Relaxed surfaces of TaB (Fm-3m)

Miller indices refer to the conventional cell with roughly a = 4.6 Å. A slab's termination, or an adsorbate's site, needn't be the most stable one. Unless it was free, the lattice is the bulk crystal's, which may come from another functional.

A (100) slab (7 B and 7 Ta atoms), relaxed in r2SCAN:
14
Lattice="3.2408 0 0 0 3.2408 0 0 0 28.6496" pbc="T T F"
B 1.62 1.62 7.312
Ta 0 0 7.54
B 0 0 9.744
Ta 1.62 1.62 9.753
Ta 0 0 12.037
B 1.62 1.62 12.018
B 0 0 14.325
Ta 1.62 1.62 14.325
Ta 0 0 16.612
B 1.62 1.62 16.632
B 0 0 18.905
Ta 1.62 1.62 18.897
Ta 0 0 21.11
B 1.62 1.62 21.338
